Relaxed surfaces of Sr3Pd2P3 (Cmcm)

Miller indices refer to the conventional cell with roughly a = 4.3 Å, b = 11.1 Å, c = 15.6 Å. A slab's termination, or an adsorbate's site, needn't be the most stable one. Unless it was free, the lattice is the bulk crystal's, which may come from another functional.

A (001) slab (6 P, 4 Pd and 6 Sr atoms), relaxed in RPBE with the first 11 atoms held:
16
Lattice="4.3103 0 0 2.1552 5.6225 0 0 0 29.0349" pbc="T T F"
Pd 4.31 4.361 6.722
Sr 2.155 1.854 6.904
P 2.155 5.146 7.035
P 4.31 0.709 9.087
Sr 4.31 3.902 9.767
Pd 2.155 1.507 10.112
Sr 4.31 0.635 12.216
P 2.155 2.951 12.216
Pd 2.155 1.507 14.319
Sr 4.31 3.902 14.664
P 4.31 0.765 15.312
P 2.155 4.863 16.987
Sr 2.155 1.693 17.682
Pd 4.31 4.154 17.936
P 4.31 2.637 19.862
Sr 2.155 4.795 20.237

A (001) slab (6 P, 4 Pd and 6 Sr atoms), relaxed in RPBE with the first 11 atoms held:
16
Lattice="4.3103 0 0 2.1552 5.6225 0 0 0 29.0349" pbc="T T F"
Sr 2.155 4.796 6.296
P 4.31 2.635 6.671
Pd 4.31 4.151 8.598
Sr 2.155 1.689 8.849
P 2.155 4.857 9.546
P 4.31 0.765 11.223
Sr 4.31 3.902 11.871
Pd 2.155 1.507 12.216
Sr 4.31 0.635 14.319
P 2.155 2.951 14.319
Pd 2.155 1.507 16.422
Sr 4.31 3.888 16.689
P 4.31 0.698 17.432
P 2.155 5.139 19.471
Sr 2.155 1.851 19.613
Pd 4.31 4.348 19.762

A (001) slab with H added as an adsorbate (1 H, 12 P, 8 Pd and 12 Sr atoms), relaxed in RPBE with the first 22 atoms held:
33
Lattice="2.1552 5.6225 0 -6.4655 5.6225 0 0 0 29.0349" pbc="T T F"
Sr -2.155 4.796 6.296
Sr -4.31 10.419 6.296
P 0 2.635 6.671
P -2.155 8.257 6.671
Pd -4.31 4.151 8.598
Pd 0 4.151 8.598
Sr -4.31 7.312 8.849
Sr 0 7.312 8.849
P -2.155 4.857 9.546
P -4.31 10.48 9.546
P 0 0.765 11.223
P -2.155 6.388 11.223
Sr -4.31 3.902 11.871
Sr 0 3.902 11.871
Pd -4.31 7.13 12.216
Pd 0 7.13 12.216
Sr 0 0.635 14.319
P -2.155 2.951 14.319
Sr -2.155 6.257 14.319
P -4.31 8.573 14.319
Pd -4.31 7.13 16.422
Pd 0 7.13 16.422
Sr -4.315 3.882 16.644
Sr -0.003 3.898 16.743
P 0.014 0.729 17.404
P -2.168 6.37 17.431
P -4.379 10.549 19.158
P -2.084 5.017 19.251
Pd -4.302 4.39 19.645
Sr -4.367 7.427 19.707
Sr 0.075 7.366 19.711
Pd -0.007 4.158 19.955
H 0.008 2.681 20.922

A (001) slab with H added as an adsorbate (1 H, 12 P, 8 Pd and 12 Sr atoms), relaxed in RPBE with the first 22 atoms held:
33
Lattice="2.1552 5.6225 0 -6.4655 5.6225 0 0 0 29.0349" pbc="T T F"
Pd -4.31 4.361 6.722
Pd 0 4.361 6.722
Sr -4.31 7.477 6.904
Sr 0 7.477 6.904
P -2.155 5.146 7.035
P -4.31 10.768 7.035
P 0 0.709 9.087
P -2.155 6.332 9.087
Sr -4.31 3.902 9.767
Sr 0 3.902 9.767
Pd -4.31 7.13 10.112
Pd 0 7.13 10.112
Sr 0 0.635 12.216
P -2.155 2.951 12.216
Sr -2.155 6.257 12.216
P -4.31 8.573 12.216
Pd -4.31 7.13 14.319
Pd 0 7.13 14.319
Sr -4.31 3.902 14.664
Sr 0 3.902 14.664
P 0 0.765 15.312
P -2.155 6.388 15.312
P -2.16 4.859 16.989
P -4.308 10.491 17.008
Sr -4.305 7.312 17.616
Sr -0.016 7.324 17.619
Pd -4.309 4.15 17.948
Pd 0.006 4.154 17.983
P 0.032 2.608 19.949
P -2.135 8.232 19.893
Sr -2.185 4.94 20.16
Sr -4.259 10.394 20.218
H -1.375 2.393 20.307

A (001) slab with H added as an adsorbate (1 H, 12 P, 8 Pd and 12 Sr atoms), relaxed in RPBE with the first 22 atoms held:
33
Lattice="2.1552 5.6225 0 -6.4655 5.6225 0 0 0 29.0349" pbc="T T F"
Pd -4.31 4.361 6.722
Pd 0 4.361 6.722
Sr -4.31 7.477 6.904
Sr 0 7.477 6.904
P -2.155 5.146 7.035
P -4.31 10.768 7.035
P 0 0.709 9.087
P -2.155 6.332 9.087
Sr -4.31 3.902 9.767
Sr 0 3.902 9.767
Pd -4.31 7.13 10.112
Pd 0 7.13 10.112
Sr 0 0.635 12.216
P -2.155 2.951 12.216
Sr -2.155 6.257 12.216
P -4.31 8.573 12.216
Pd -4.31 7.13 14.319
Pd 0 7.13 14.319
Sr -4.31 3.902 14.664
Sr 0 3.902 14.664
P 0 0.765 15.312
P -2.155 6.388 15.312
P -2.16 4.863 17
P -4.301 10.495 17.008
Sr -4.284 7.322 17.601
Sr -0.017 7.314 17.627
Pd -0.008 4.149 17.981
Pd -4.307 4.151 17.962
P -0.057 2.609 19.945
P -2.153 8.234 19.904
Sr -2.191 4.912 20.197
Sr -4.292 10.421 20.191
H -5.115 7.936 20.271

A (001) slab (12 P, 8 Pd and 12 Sr atoms), relaxed in RPBE with the first 22 atoms held:
32
Lattice="2.1552 5.6225 0 -6.4655 5.6225 0 0 0 29.0349" pbc="T T F"
Sr -2.155 4.796 6.296
Sr -4.31 10.419 6.296
P 0 2.635 6.671
P -2.155 8.257 6.671
Pd -4.31 4.151 8.598
Pd 0 4.151 8.598
Sr -4.31 7.312 8.849
Sr 0 7.312 8.849
P -2.155 4.857 9.546
P -4.31 10.48 9.546
P 0 0.765 11.223
P -2.155 6.388 11.223
Sr -4.31 3.902 11.871
Sr 0 3.902 11.871
Pd -4.31 7.13 12.216
Pd 0 7.13 12.216
Sr 0 0.635 14.319
P -2.155 2.951 14.319
Sr -2.155 6.257 14.319
P -4.31 8.573 14.319
Pd -4.31 7.13 16.422
Pd 0 7.13 16.422
Sr -4.31 3.888 16.689
Sr 0 3.888 16.69
P 0 0.695 17.429
P -2.155 6.32 17.429
P -2.155 5.146 19.475
P -4.311 10.767 19.472
Sr -4.309 7.478 19.613
Sr 0 7.478 19.613
Pd -4.311 4.352 19.758
Pd 0 4.351 19.759

A (001) slab with CO added as an adsorbate (1 C, 1 O, 12 P, 8 Pd and 12 Sr atoms), relaxed in RPBE with the first 22 atoms held:
34
Lattice="2.1552 5.6225 0 -6.4655 5.6225 0 0 0 29.0349" pbc="T T F"
Pd -4.31 4.361 6.722
Pd 0 4.361 6.722
Sr -4.31 7.477 6.904
Sr 0 7.477 6.904
P -2.155 5.146 7.035
P -4.31 10.768 7.035
P 0 0.709 9.087
P -2.155 6.332 9.087
Sr -4.31 3.902 9.767
Sr 0 3.902 9.767
Pd -4.31 7.13 10.112
Pd 0 7.13 10.112
Sr 0 0.635 12.216
P -2.155 2.951 12.216
Sr -2.155 6.257 12.216
P -4.31 8.573 12.216
Pd -4.31 7.13 14.319
Pd 0 7.13 14.319
Sr -4.31 3.902 14.664
Sr 0 3.902 14.664
P 0 0.765 15.312
P -2.155 6.388 15.312
P -2.175 4.942 17.074
P -4.302 10.46 17.088
Sr -0.012 7.338 17.419
Sr -4.333 7.335 17.529
Pd -0.03 4.135 18.04
Pd -4.307 4.201 18.179
P -0.372 2.58 19.895
P -1.664 8.308 20.02
Sr -4.503 10.648 20.227
Sr -2.008 5.227 20.275
C -2.097 1.994 20.383
O 0.06 6.472 21.067

A (001) slab with CO added as an adsorbate (1 C, 1 O, 12 P, 8 Pd and 12 Sr atoms), relaxed in RPBE with the first 22 atoms held:
34
Lattice="2.1552 5.6225 0 -6.4655 5.6225 0 0 0 29.0349" pbc="T T F"
Sr -2.155 4.796 6.296
Sr -4.31 10.419 6.296
P 0 2.635 6.671
P -2.155 8.257 6.671
Pd -4.31 4.151 8.598
Pd 0 4.151 8.598
Sr -4.31 7.312 8.849
Sr 0 7.312 8.849
P -2.155 4.857 9.546
P -4.31 10.48 9.546
P 0 0.765 11.223
P -2.155 6.388 11.223
Sr -4.31 3.902 11.871
Sr 0 3.902 11.871
Pd -4.31 7.13 12.216
Pd 0 7.13 12.216
Sr 0 0.635 14.319
P -2.155 2.951 14.319
Sr -2.155 6.257 14.319
P -4.31 8.573 14.319
Pd -4.31 7.13 16.422
Pd 0 7.13 16.422
Sr -0.002 3.883 16.646
Sr -4.311 3.909 16.765
P 0.007 0.718 17.414
P -2.159 6.381 17.431
P -2.244 4.951 19.234
P -4.224 10.623 19.299
Pd 0.002 4.381 19.627
Sr -4.312 7.376 19.636
Sr 0.025 7.418 19.636
Pd -4.305 4.137 20.23
C -2.149 8.771 21.856
O -2.15 8.343 22.946

A (001) slab (12 P, 8 Pd and 12 Sr atoms), relaxed in RPBE with the first 22 atoms held:
32
Lattice="2.1552 5.6225 0 -6.4655 5.6225 0 0 0 29.0349" pbc="T T F"
Pd -4.31 4.361 6.722
Pd 0 4.361 6.722
Sr -4.31 7.477 6.904
Sr 0 7.477 6.904
P -2.155 5.146 7.035
P -4.31 10.768 7.035
P 0 0.709 9.087
P -2.155 6.332 9.087
Sr -4.31 3.902 9.767
Sr 0 3.902 9.767
Pd -4.31 7.13 10.112
Pd 0 7.13 10.112
Sr 0 0.635 12.216
P -2.155 2.951 12.216
Sr -2.155 6.257 12.216
P -4.31 8.573 12.216
Pd -4.31 7.13 14.319
Pd 0 7.13 14.319
Sr -4.31 3.902 14.664
Sr 0 3.902 14.664
P 0 0.765 15.312
P -2.155 6.388 15.312
P -2.156 4.86 16.985
P -4.312 10.483 16.986
Sr -4.31 7.314 17.687
Sr -0.001 7.314 17.687
Pd -4.314 4.152 17.94
Pd -0.003 4.151 17.94
P -0.002 2.641 19.869
P -2.157 8.263 19.869
Sr -2.158 4.803 20.241
Sr -4.314 10.426 20.241
